Relaxed structures from a DFT study of self-trapped holes (a peroxide at charge +2) in amorphous In-Zn oxide (In:Zn = 2:1)

They can include metastable forms and reference structures, such as a clean host or a free molecule. Learned potentials proposed many of the starting structures, and made any amorphous part.

A periodic cell (In48O96Zn24, charge +2), relaxed in r2SCAN:
168
Lattice="13.0018 0 0 0 13.0018 0 0 0 13.0018" pbc="T T T"
O 6.834 12.99 0.026
O 6.737 5.223 0.167
O 3.876 4.029 0.259
In 8.828 4.787 0.258
O 4.621 7.441 0.296
Zn 2.684 2.523 0.601
Zn 12.603 3.865 0.642
O 7.799 2.901 0.925
In 5.715 3.322 0.948
O 2.186 6.275 1.022
Zn 0.276 6.753 1.221
O 4.377 1.585 1.326
Zn 6.071 6.613 1.261
O 9.768 12.181 1.343
In 2.96 8.263 1.433
O 11.062 3.148 1.603
Zn 10.06 10.252 1.678
O 12.105 10.535 1.712
O 12.997 0.691 1.773
In 10.768 1.12 1.773
In 7.736 12.441 1.873
O 4.721 9.49 1.954
Zn 4.593 11.413 2.043
O 12.986 5.103 2.165
O 9.38 5.193 2.229
O 2.964 12.265 2.536
O 2.147 2.865 2.568
In 2.222 4.936 2.608
O 7.021 7.441 2.64
O 1.056 8.107 2.562
O 10.329 8.581 2.633
O 8.695 1.216 2.742
O 4.352 5.733 2.901
Zn 12.566 12.147 2.895
In 8.343 3.354 3.015
O 5.968 12.46 3.012
O 6.139 3.279 3.109
In 3.37 1.217 3.235
O 3.839 7.101 3.212
In 12.291 9.086 3.213
Zn 0.507 1.868 3.262
In 11.234 4.502 3.266
In 8.999 7.002 3.397
In 5.48 8.464 3.64
O 8.463 11.311 3.689
O 11.318 0.509 3.828
Zn 6.115 1.493 4.012
O 0.301 10.828 4.074
In 9.33 0.082 4.428
O 12.696 3.252 4.423
In 5.816 4.97 4.434
O 7.859 5.015 4.413
O 3.086 9.541 4.392
In 2.297 11.545 4.351
O 1.589 0.675 4.468
O 9.892 3.198 4.468
In 1.87 7.8 4.539
O 2.021 5.674 4.58
O 10.588 6.005 4.666
O 4.444 1.685 4.919
O 8.732 8.306 5.011
In 6.517 11.593 4.986
O 12.821 8.321 5.117
O 7.316 0.646 5.242
Zn 9.288 10.104 5.218
O 5.609 6.979 5.269
O 5.89 9.559 5.364
O 4.405 11.898 5.595
In 11.364 2.194 5.712
In 0.826 4.458 5.722
O 10.957 10.921 5.9
In 9.249 4.645 5.989
Zn 11.434 7.16 5.977
In 12.949 10.295 6.129
O 9.842 0.892 6.284
O 5.085 4.541 6.332
In 7.206 7.956 6.306
In 3.939 9.951 6.322
O 8.018 11.081 6.381
O 1.659 11.548 6.438
O 2.763 7.971 6.524
Zn 4.474 0.633 6.556
In 1.456 0.732 6.566
O 1.708 2.896 6.627
In 4.089 6.353 6.641
O 0.002 6.007 6.835
O 11.04 3.908 6.955
O 8.022 6.059 7.076
O 12.426 0.905 7.209
In 7.91 1.122 7.224
In 10.803 12.351 7.399
O 8.068 3.269 7.493
O 10.602 7.693 7.601
O 5.964 0.475 7.886
In 1.195 7.372 7.918
O 0.251 9.217 7.851
O 3.016 1.019 7.999
In 6.438 4.786 7.976
O 2.676 5.518 8.058
O 7.721 8.697 8.213
Zn 7.992 10.828 8.246
In 2.786 3.349 8.336
O 4.621 10.19 8.271
O 5.274 6.92 8.383
O 8.953 12.601 8.402
In 12.071 5 8.476
In 8.99 6.94 8.791
O 4.947 3.516 8.906
Zn 12.523 1.877 9.013
O 11.474 11.151 8.967
Zn 5.407 11.852 9.008
In 11.548 8.9 9.059
O 0.444 3.601 9.185
In 9.002 3.626 9.522
O 10.301 5.301 9.516
O 2.37 8.082 9.527
In 6.075 8.78 9.508
In 5.752 1.761 9.598
Zn 3.221 9.826 9.626
O 10.689 2.146 9.694
O 7.602 5.29 9.699
In 3.66 6.436 9.744
O 12.695 6.81 9.652
Zn 9.516 0.625 9.881
O 7.797 1.861 9.915
O 6.896 10.873 9.876
In 2.607 0.615 10.104
In 0.166 11.458 10.087
O 0.457 0.589 10.195
O 2.283 11.385 10.215
O 10.019 8.086 10.311
O 4.704 0.11 10.396
O 2.772 2.775 10.396
O 12.858 9.431 10.721
O 4.526 9.073 10.867
Zn 1.066 4.016 11.051
O 4.824 5.481 11.089
Zn 4.311 3.627 11.228
O 2.078 5.797 11.187
In 1.073 7.675 11.18
O 7.03 7.892 11.231
Zn 6.676 5.974 11.293
In 11.157 6.329 11.287
O 8.917 12.87 11.497
Zn 11.056 2.728 11.601
Zn 7.471 11.555 11.632
O 9.202 3.406 11.712
O 5.717 2.29 11.841
O 12.054 4.449 11.823
In 8.859 8.603 12.038
In 7.876 1.72 12.136
O 2.566 0.382 12.331
O 0.273 11.649 12.283
In 2.418 11.184 12.387
O 9.506 6.621 12.549
Zn 10.367 12.107 12.473
In 4.779 0.371 12.609
In 0.376 0.748 12.639
O 11.255 0.987 12.569
Zn 3.528 5.859 12.648
O 10.34 10.085 12.593
O 0.975 2.799 12.73
O 12.492 7.499 12.66
In 5.518 9.287 12.696
O 1.837 9.194 12.838
In 12.447 9.704 12.811
O 7.47 10.062 12.919
O 4.431 11.271 12.982

A periodic cell (In48O96Zn24, charge +2), relaxed in HSE06:
168
Lattice="13.0018 0 0 0 13.0018 0 0 0 13.0018" pbc="T T T"
O 6.813 12.945 0.018
O 6.77 5.236 0.114
In 8.833 4.769 0.239
O 3.909 4.003 0.26
O 4.627 7.417 0.287
Zn 2.682 2.533 0.634
Zn 12.601 3.859 0.656
O 7.767 2.874 0.931
In 5.722 3.301 0.955
O 2.182 6.233 1.06
Zn 6.114 6.627 1.21
Zn 0.271 6.757 1.241
O 9.745 12.341 1.261
O 4.404 1.565 1.361
In 2.931 8.203 1.452
O 11.065 3.154 1.634
O 12.043 10.545 1.715
O 0.018 0.7 1.762
In 10.796 1.139 1.761
O 4.647 9.445 1.944
Zn 9.996 10.389 1.898
In 7.754 12.567 1.883
Zn 4.548 11.372 2.065
O 12.968 5.103 2.177
O 9.37 5.18 2.214
O 2.154 2.866 2.592
O 1.056 8.104 2.579
O 10.364 8.54 2.624
O 2.991 12.275 2.635
In 2.18 4.93 2.659
O 6.979 7.362 2.696
O 8.697 1.258 2.799
Zn 12.567 12.15 2.883
In 8.371 3.385 3.014
O 4.292 5.772 2.968
O 6.097 12.077 2.973
O 6.167 3.407 3.135
O 3.824 7.121 3.247
In 12.296 9.086 3.2
In 3.372 1.227 3.265
Zn 0.485 1.855 3.299
In 11.24 4.51 3.286
In 9.042 7.007 3.384
O 8.872 11.239 3.484
In 5.483 8.495 3.626
O 11.345 0.536 3.798
O 0.291 10.823 4.066
Zn 6.12 1.899 4.348
In 9.371 0.045 4.405
O 7.907 5.09 4.435
In 5.88 5.165 4.373
In 2.26 11.566 4.427
O 1.596 0.706 4.5
O 9.889 3.249 4.487
O 12.683 3.262 4.47
O 3.03 9.566 4.462
O 1.947 5.684 4.586
In 1.855 7.803 4.57
O 10.61 6.015 4.675
O 4.386 1.669 4.979
O 8.735 8.316 4.977
In 6.375 11.673 5.013
O 12.812 8.325 5.108
Zn 9.272 10.13 5.149
O 7.283 0.689 5.184
O 5.595 7.062 5.301
O 5.893 9.601 5.325
In 11.315 2.246 5.746
O 4.328 11.89 5.661
In 0.81 4.465 5.76
O 10.951 10.895 5.946
In 9.266 4.705 6.009
Zn 11.44 7.175 6.014
In 12.928 10.276 6.129
O 9.851 0.867 6.236
O 8.018 11.262 6.212
O 5.162 4.588 6.252
In 7.256 7.909 6.278
In 3.978 9.882 6.322
O 2.782 7.924 6.533
O 1.525 11.621 6.46
Zn 4.394 0.618 6.635
In 1.398 0.771 6.585
O 1.698 2.924 6.675
In 4.138 6.347 6.703
O 0.012 6 6.88
O 11.003 3.943 6.996
O 12.387 0.969 7.224
In 7.924 1.06 7.174
O 8.029 6.064 7.157
O 8.082 3.19 7.426
In 10.858 12.367 7.385
O 10.587 7.626 7.664
O 0.261 9.155 7.818
O 5.974 0.46 7.867
In 6.472 4.645 7.903
O 2.956 1.004 8.02
In 1.234 7.339 7.954
O 2.729 5.529 8.114
O 7.761 8.821 8.06
Zn 8.016 10.844 8.101
O 4.606 10.189 8.262
O 8.994 12.578 8.35
In 2.774 3.366 8.371
O 5.273 6.986 8.394
In 12.016 5.055 8.509
O 4.925 3.43 8.812
In 8.919 6.989 8.922
O 11.544 11.151 8.929
Zn 12.522 1.902 9.046
In 11.592 8.88 9.04
Zn 5.409 11.851 8.994
O 0.39 3.646 9.217
In 6.156 8.799 9.423
In 9.021 3.568 9.5
In 5.761 1.741 9.586
O 10.247 5.315 9.57
O 2.365 8.103 9.559
O 10.665 2.12 9.691
O 7.509 4.989 9.661
O 12.726 6.806 9.685
Zn 3.274 9.814 9.667
In 3.703 6.515 9.786
O 6.914 10.879 9.782
Zn 9.479 0.594 9.862
O 7.789 1.817 9.912
In 2.607 0.612 10.12
In 0.184 11.457 10.099
O 0.473 0.58 10.199
O 2.295 11.361 10.258
O 4.696 0.11 10.391
O 2.764 2.774 10.399
O 10.165 8.104 10.357
O 7.465 7.598 10.611
O 4.639 8.952 10.821
O 12.854 9.451 10.751
Zn 1.053 4.064 11.065
O 4.819 5.46 11.076
Zn 4.308 3.612 11.231
O 2.088 5.844 11.219
Zn 6.694 5.871 11.186
In 1.081 7.718 11.219
In 11.182 6.341 11.306
O 8.877 12.842 11.472
Zn 11.047 2.738 11.594
Zn 7.467 11.491 11.584
O 9.185 3.361 11.731
O 5.707 2.26 11.837
O 12.043 4.462 11.85
In 8.871 8.544 11.967
In 7.855 1.694 12.12
O 2.558 0.376 12.346
O 0.235 11.643 12.303
In 2.341 11.186 12.416
O 11.284 1.008 12.541
Zn 10.346 12.13 12.452
In 4.766 0.368 12.612
In 0.376 0.761 12.635
O 9.52 6.606 12.558
O 7.325 9.83 12.646
O 10.214 10.109 12.645
O 0.982 2.808 12.739
Zn 3.523 5.831 12.662
O 12.496 7.539 12.69
In 5.317 9.346 12.741
O 1.946 9.16 12.817
In 12.276 9.715 12.794
O 4.359 11.279 12.992

A periodic cell (In48O96Zn24, charge +1, net moment 1 μB), relaxed in r2SCAN:
168
Lattice="13.0018 0 0 0 13.0018 0 0 0 13.0018" pbc="T T T"
O 6.803 0.01 0.062
O 3.884 4.064 0.102
O 6.733 5.257 0.118
In 8.794 4.815 0.259
O 4.576 7.41 0.317
Zn 2.64 2.718 0.695
Zn 12.593 3.901 0.68
O 7.739 2.945 0.942
O 2.214 6.203 0.965
In 5.664 3.448 1.159
Zn 0.278 6.695 1.216
O 4.323 1.708 1.337
O 9.774 12.147 1.325
Zn 5.96 6.471 1.385
In 2.905 8.312 1.415
O 11.035 3.126 1.611
Zn 10.051 10.237 1.677
O 12.104 10.558 1.706
O 0.057 0.751 1.798
In 10.789 1.093 1.779
O 4.73 9.502 1.892
In 7.753 12.392 1.869
Zn 4.568 11.415 2.053
O 12.901 5.135 2.172
O 9.368 5.196 2.217
O 4.945 5.047 2.529
O 0.951 8.102 2.482
O 7.009 7.517 2.567
O 3.015 12.369 2.589
O 8.755 1.144 2.727
O 2.242 3.106 2.665
In 2.843 5.197 2.729
O 10.296 8.592 2.664
Zn 12.6 12.181 2.89
In 8.409 3.271 3.001
O 6.003 12.374 3.036
Zn 0.561 2.016 3.214
O 3.512 7.32 3.172
In 12.261 9.103 3.21
In 3.365 1.346 3.267
O 6.347 2.955 3.277
In 11.21 4.538 3.255
In 8.927 6.983 3.394
In 5.343 8.314 3.583
O 8.499 11.241 3.699
O 11.334 0.484 3.827
Zn 6.113 1.236 4.053
O 0.308 10.853 4.064
In 9.367 0.008 4.434
O 12.684 3.287 4.428
In 5.867 4.73 4.434
O 7.887 5.03 4.384
In 2.287 11.67 4.394
O 1.577 0.785 4.465
O 9.913 3.198 4.473
In 1.908 7.891 4.473
O 2.99 9.712 4.474
O 10.569 6.013 4.673
O 2.314 5.674 4.772
O 4.458 1.648 4.969
O 8.706 8.235 5.049
In 6.546 11.457 5.002
O 12.846 8.334 5.102
O 5.566 6.828 5.171
Zn 9.31 10.017 5.231
O 7.364 0.482 5.292
O 5.823 9.438 5.308
In 0.882 4.487 5.632
In 11.364 2.213 5.719
O 4.474 11.872 5.676
Zn 11.437 7.168 5.948
O 10.944 10.928 5.901
In 9.237 4.656 5.976
In 12.954 10.33 6.105
O 9.849 0.892 6.276
O 5.084 4.436 6.344
In 7.114 7.891 6.28
In 3.952 9.922 6.334
O 8 10.906 6.407
In 3.978 6.226 6.459
O 2.782 7.98 6.502
O 1.583 11.672 6.459
Zn 4.468 0.607 6.601
In 1.425 0.808 6.576
O 1.661 2.934 6.646
O 0.002 5.998 6.781
O 10.989 3.905 6.98
O 8.001 6.042 7.077
O 12.399 0.942 7.234
In 7.911 1.131 7.219
In 10.803 12.365 7.408
O 8.04 3.268 7.502
O 10.615 7.695 7.586
In 1.187 7.396 7.845
O 0.244 9.242 7.827
O 5.972 0.49 7.915
O 3.008 1.067 8.011
In 6.4 4.816 7.98
O 2.636 5.504 8.016
O 7.668 8.639 8.209
O 5.245 6.873 8.285
O 4.636 10.178 8.289
Zn 7.987 10.801 8.268
In 2.738 3.357 8.36
In 12.064 5.013 8.438
O 8.937 12.593 8.392
In 8.984 6.95 8.765
Zn 12.49 1.895 9.04
O 4.922 3.57 9.008
In 11.546 8.912 9.045
O 11.461 11.161 8.974
Zn 5.411 11.854 9.025
O 0.418 3.619 9.198
In 8.989 3.637 9.53
O 10.293 5.313 9.506
O 2.362 8.088 9.482
In 6.056 8.783 9.521
In 5.749 1.763 9.61
In 3.65 6.44 9.634
O 12.698 6.817 9.616
Zn 3.219 9.828 9.625
O 10.662 2.142 9.722
O 7.576 5.308 9.712
Zn 9.463 0.628 9.889
O 7.793 1.878 9.932
O 6.901 10.87 9.894
In 2.602 0.628 10.103
In 0.152 11.479 10.095
O 0.451 0.605 10.2
O 2.271 11.389 10.183
O 10.009 8.097 10.291
O 4.687 0.103 10.394
O 2.731 2.794 10.41
O 12.851 9.444 10.708
O 4.514 9.091 10.897
Zn 1.045 4.004 11.069
O 4.776 5.584 11.1
In 1.064 7.693 11.133
Zn 4.341 3.632 11.183
O 2.088 5.817 11.162
Zn 6.679 6.006 11.309
In 11.158 6.325 11.278
O 7.008 7.929 11.258
O 8.892 12.897 11.527
Zn 11.034 2.718 11.638
O 9.19 3.418 11.73
Zn 7.439 11.586 11.658
O 5.696 2.275 11.807
O 12.051 4.443 11.828
In 8.862 8.617 12.036
In 7.818 1.762 12.171
O 2.562 0.375 12.311
In 2.446 11.192 12.345
O 0.29 11.651 12.285
O 9.514 6.638 12.535
Zn 10.36 12.102 12.458
In 4.747 0.441 12.64
O 11.283 0.965 12.584
Zn 3.521 5.903 12.585
O 12.526 7.484 12.633
O 10.359 10.075 12.576
In 0.409 0.757 12.659
In 5.532 9.272 12.737
O 0.964 2.82 12.77
O 1.833 9.209 12.8
In 12.467 9.701 12.819
O 7.479 10.087 12.934
O 4.433 11.318 12.986

A periodic cell (In48O96Zn24, charge +1, net moment 1 μB), relaxed in HSE06:
168
Lattice="13.0018 0 0 0 13.0018 0 0 0 13.0018" pbc="T T T"
O 4.419 11.317 0.004
O 3.905 4.052 0.131
O 6.745 5.247 0.105
O 6.802 13 0.074
In 8.789 4.817 0.257
O 4.586 7.408 0.312
Zn 2.635 2.723 0.725
Zn 12.595 3.881 0.688
O 7.716 2.939 0.947
O 2.253 6.182 0.995
In 5.665 3.429 1.2
Zn 0.295 6.693 1.224
O 9.761 12.124 1.332
O 4.328 1.694 1.354
Zn 5.984 6.46 1.368
In 2.927 8.303 1.424
O 11.065 3.092 1.65
Zn 10.074 10.209 1.663
O 12.125 10.514 1.681
O 0.093 0.732 1.795
In 10.813 1.07 1.773
O 4.739 9.492 1.9
In 7.764 12.429 1.886
Zn 4.573 11.409 2.082
O 12.88 5.134 2.161
O 9.38 5.171 2.209
O 4.968 5.038 2.55
O 0.991 8.085 2.488
O 7.036 7.489 2.566
O 8.778 1.156 2.716
O 2.256 3.103 2.689
O 10.336 8.574 2.671
O 3.03 12.357 2.652
In 2.883 5.185 2.757
Zn 12.606 12.144 2.859
In 8.433 3.272 2.997
O 6.028 12.368 3.041
Zn 0.548 1.991 3.246
O 3.543 7.328 3.184
In 12.298 9.08 3.197
In 3.357 1.334 3.285
O 6.384 2.967 3.305
In 11.225 4.522 3.262
In 8.961 6.975 3.388
In 5.387 8.289 3.569
O 8.515 11.264 3.712
O 11.337 0.429 3.769
Zn 6.125 1.245 4.075
O 0.304 10.828 4.057
In 9.391 0.023 4.417
In 5.91 4.751 4.439
O 7.917 5.045 4.38
In 2.257 11.663 4.424
O 1.584 0.787 4.49
O 9.919 3.201 4.487
O 12.687 3.281 4.474
In 1.939 7.876 4.485
O 2.956 9.718 4.536
O 10.589 5.999 4.665
O 2.315 5.665 4.756
O 4.462 1.619 4.967
O 8.732 8.23 5.032
In 6.574 11.459 4.998
O 12.876 8.313 5.086
O 5.599 6.833 5.188
Zn 9.319 10.027 5.224
O 7.394 0.482 5.289
O 5.856 9.429 5.266
In 0.922 4.473 5.644
O 4.524 11.845 5.707
In 11.349 2.265 5.783
Zn 11.475 7.146 5.947
O 10.967 10.906 5.929
In 9.248 4.679 5.968
In 12.962 10.3 6.1
O 9.882 0.878 6.254
O 5.127 4.446 6.336
In 7.161 7.882 6.263
In 4.018 9.894 6.316
O 8 10.89 6.405
In 4.037 6.227 6.5
O 2.821 7.941 6.506
O 1.524 11.697 6.455
Zn 4.486 0.586 6.609
In 1.413 0.816 6.59
O 1.683 2.933 6.672
O 0.041 5.969 6.799
O 10.963 3.941 7.006
O 8.016 6.026 7.083
O 12.396 0.971 7.245
In 7.936 1.119 7.202
In 10.839 12.363 7.398
O 8.056 3.234 7.517
O 10.646 7.644 7.599
In 1.226 7.372 7.841
O 0.257 9.187 7.8
O 6.005 0.482 7.92
O 3.006 1.044 8.008
In 6.429 4.775 7.981
O 2.675 5.476 8.025
O 7.677 8.609 8.189
O 5.251 6.84 8.317
O 4.65 10.147 8.278
Zn 8.013 10.807 8.26
In 2.789 3.334 8.357
O 8.979 12.606 8.373
In 12.065 5.028 8.453
In 8.999 6.935 8.768
O 11.514 11.142 8.943
O 4.944 3.526 8.988
In 11.577 8.881 9.035
Zn 5.419 11.837 9.02
Zn 12.494 1.894 9.07
O 0.392 3.626 9.213
In 9.002 3.624 9.546
O 10.3 5.304 9.529
O 2.379 8.056 9.491
In 6.086 8.776 9.514
In 5.765 1.737 9.612
In 3.657 6.412 9.644
O 12.714 6.804 9.635
Zn 3.241 9.801 9.617
O 10.657 2.133 9.742
O 7.588 5.259 9.697
Zn 9.44 0.627 9.898
O 6.925 10.866 9.871
O 7.791 1.882 9.969
In 2.612 0.614 10.102
In 0.171 11.468 10.092
O 0.473 0.583 10.194
O 2.28 11.362 10.181
O 10.034 8.086 10.277
O 4.688 0.09 10.385
O 2.738 2.781 10.393
O 12.869 9.433 10.698
O 4.561 9.111 10.893
Zn 1.038 3.99 11.07
O 4.766 5.548 11.104
In 1.073 7.686 11.132
Zn 4.337 3.598 11.204
O 2.102 5.822 11.194
O 7.061 7.875 11.173
Zn 6.681 5.977 11.285
In 11.173 6.312 11.286
O 8.886 12.895 11.54
Zn 11.025 2.706 11.654
Zn 7.447 11.569 11.658
O 5.682 2.237 11.802
O 9.185 3.404 11.758
O 12.049 4.434 11.847
In 8.865 8.586 12
In 7.8 1.759 12.184
O 2.569 0.348 12.3
In 2.451 11.173 12.329
O 0.304 11.633 12.274
O 9.532 6.628 12.531
Zn 10.346 12.091 12.471
O 11.305 0.945 12.599
Zn 3.54 5.884 12.599
O 12.548 7.482 12.629
O 10.354 10.053 12.568
In 4.745 0.428 12.65
In 0.427 0.736 12.669
In 5.507 9.289 12.747
O 0.972 2.797 12.771
O 1.869 9.194 12.802
In 12.462 9.688 12.79
O 7.462 10.025 12.873
